Relaxed structures: Fm-3m BaO(100) on P42/ncm AuBr(001)

5 cells of BaO(100) on 4 of AuBr(001), with [031] along [100]; the film is strained by −4.1% and −4.1% in the plane and +3.2% along its normal. The learned potential PET-MAD placed the film on the substrate, for up to three pairs of terminations. DFT then relaxed up to 6 Å on each side of the interface, with the rest of the substrate held and the rest of the film rigid, and the same atoms of each slab alone.

The interface (24 Au, 35 Ba, 24 Br and 35 O atoms), relaxed in r2SCAN+rVV10:
118
Lattice="8.3673 0 0 0 8.3673 0 0 0 50.4" pbc="T T F"
Br 0.002 2.089 6.756
Br 4.186 2.089 6.756
Br 0.002 6.273 6.756
Br 4.186 6.273 6.756
Au 1.048 1.041 8.749
Au 5.231 1.041 8.749
Au 1.048 5.225 8.749
Au 5.231 5.225 8.749
Au 3.141 3.131 8.751
Au 7.325 3.131 8.751
Au 3.141 7.314 8.751
Au 7.325 7.314 8.751
Br 2.095 4.176 10.736
Br 6.278 4.176 10.736
Br 2.095 8.36 10.736
Br 6.278 8.36 10.736
Br 0 2.092 13.038
Br 4.184 2.092 13.038
Br 0 6.276 13.038
Br 4.184 6.276 13.038
Au 3.138 1.046 15.024
Au 7.321 1.046 15.024
Au 1.046 3.138 15.024
Au 5.23 3.138 15.024
Au 3.138 5.23 15.024
Au 7.321 5.23 15.024
Au 1.046 7.321 15.024
Au 5.23 7.321 15.024
Br 2.092 0 17.01
Br 6.276 0 17.01
Br 2.092 4.184 17.01
Br 6.276 4.184 17.01
Br 0.025 2.031 19.284
Br 4.168 2.145 19.289
Br 0.043 6.215 19.428
Br 4.143 6.334 19.438
Au 5.171 1.084 21.276
Au 7.392 3.093 21.27
Au 5.256 5.212 21.327
Au 7.305 7.333 21.326
Au 1.069 1.035 21.352
Au 3.12 3.145 21.351
Au 1.156 5.149 21.405
Au 3.032 7.404 21.416
Br 6.481 4.234 23.268
Br 6.08 8.303 23.271
Br 2.363 4.301 23.493
Br 1.831 8.266 23.506
Ba 0.372 5.483 26.264
Ba 3.815 7.15 26.312
Ba 2.092 2.13 26.401
Ba 7.132 0.499 26.483
Ba 5.415 3.774 26.487
O 2.884 4.662 26.59
O 6.286 6.317 26.626
O 1.288 7.963 26.588
O 4.602 1.264 26.658
O 7.95 3.013 26.652
O 7.124 0.471 29.148
O 2.091 2.131 29.117
O 5.425 3.799 29.15
Ba 2.905 4.66 29.242
O 3.772 7.142 29.22
Ba 1.272 7.972 29.241
Ba 4.589 1.278 29.288
Ba 7.963 2.993 29.283
O 0.413 5.492 29.28
Ba 6.28 6.317 29.264
Ba 7.112 0.461 32.129
O 4.602 1.297 32.129
Ba 2.092 2.134 32.129
O 7.949 2.971 32.129
Ba 5.439 3.808 32.129
O 2.929 4.644 32.129
Ba 0.419 5.481 32.129
O 6.276 6.318 32.129
Ba 3.765 7.154 32.129
O 1.255 7.991 32.129
O 7.112 0.461 34.976
Ba 4.602 1.297 34.976
O 2.092 2.134 34.976
Ba 7.949 2.971 34.976
O 5.439 3.808 34.976
Ba 2.929 4.644 34.976
O 0.419 5.481 34.976
Ba 6.276 6.318 34.976
O 3.765 7.154 34.976
Ba 1.255 7.991 34.976
Ba 7.112 0.461 37.823
O 4.602 1.297 37.823
Ba 2.092 2.134 37.823
O 7.949 2.971 37.823
Ba 5.439 3.808 37.823
O 2.929 4.644 37.823
Ba 0.419 5.481 37.823
O 6.276 6.318 37.823
Ba 3.765 7.154 37.823
O 1.255 7.991 37.823
Ba 4.601 1.298 40.685
Ba 7.948 2.972 40.685
Ba 2.928 4.645 40.685
Ba 6.275 6.319 40.685
Ba 1.255 7.992 40.685
O 7.109 0.464 40.758
O 2.088 2.137 40.758
O 5.435 3.811 40.758
O 0.415 5.484 40.758
O 3.762 7.158 40.758
O 4.601 1.291 43.329
O 7.948 2.965 43.329
O 2.928 4.638 43.329
O 6.275 6.312 43.329
O 1.254 7.985 43.329
Ba 7.114 0.458 43.525
Ba 2.093 2.131 43.525
Ba 5.44 3.805 43.525
Ba 0.42 5.478 43.525
Ba 3.767 7.152 43.525

The strained slab of Fm-3m BaO(100) alone (35 Ba and 35 O atoms), relaxed in r2SCAN+rVV10:
70
Lattice="8.3673 0 0 0 8.3673 0 0 0 30.24" pbc="T T F"
Ba 7.115 0.467 6.58
Ba 2.095 2.14 6.58
Ba 5.442 3.813 6.58
Ba 0.421 5.487 6.58
Ba 3.768 7.16 6.58
O 4.605 1.303 6.766
O 7.952 2.976 6.766
O 2.932 4.649 6.766
O 6.279 6.323 6.766
O 1.258 7.996 6.766
O 7.115 0.467 9.292
O 2.095 2.14 9.292
O 5.441 3.814 9.292
O 0.421 5.487 9.292
O 3.768 7.161 9.292
Ba 4.605 1.304 9.412
Ba 7.952 2.977 9.412
Ba 2.932 4.651 9.412
Ba 6.278 6.324 9.412
Ba 1.258 7.998 9.412
Ba 7.117 0.468 12.272
O 4.606 1.305 12.272
Ba 2.096 2.142 12.272
O 7.953 2.978 12.272
Ba 5.443 3.815 12.272
O 2.933 4.652 12.272
Ba 0.423 5.489 12.272
O 6.28 6.325 12.272
Ba 3.77 7.162 12.272
O 1.26 7.999 12.272
O 7.117 0.468 15.12
Ba 4.606 1.305 15.12
O 2.096 2.142 15.12
Ba 7.953 2.978 15.12
O 5.443 3.815 15.12
Ba 2.933 4.652 15.12
O 0.423 5.489 15.12
Ba 6.28 6.325 15.12
O 3.77 7.162 15.12
Ba 1.26 7.999 15.12
Ba 7.117 0.468 17.967
O 4.606 1.305 17.967
Ba 2.096 2.142 17.967
O 7.953 2.978 17.967
Ba 5.443 3.815 17.967
O 2.933 4.652 17.967
Ba 0.423 5.489 17.967
O 6.28 6.325 17.967
Ba 3.77 7.162 17.967
O 1.26 7.999 17.967
Ba 4.606 1.306 20.828
Ba 7.953 2.979 20.828
Ba 2.932 4.653 20.828
Ba 6.279 6.326 20.828
Ba 1.259 8 20.828
O 7.113 0.471 20.902
O 2.093 2.145 20.902
O 5.44 3.818 20.902
O 0.419 5.492 20.902
O 3.766 7.165 20.902
O 4.606 1.299 23.473
O 7.952 2.972 23.473
O 2.932 4.646 23.473
O 6.279 6.319 23.473
O 1.259 7.993 23.473
Ba 7.118 0.466 23.669
Ba 2.097 2.139 23.669
Ba 5.444 3.812 23.669
Ba 0.424 5.486 23.669
Ba 3.771 7.159 23.669
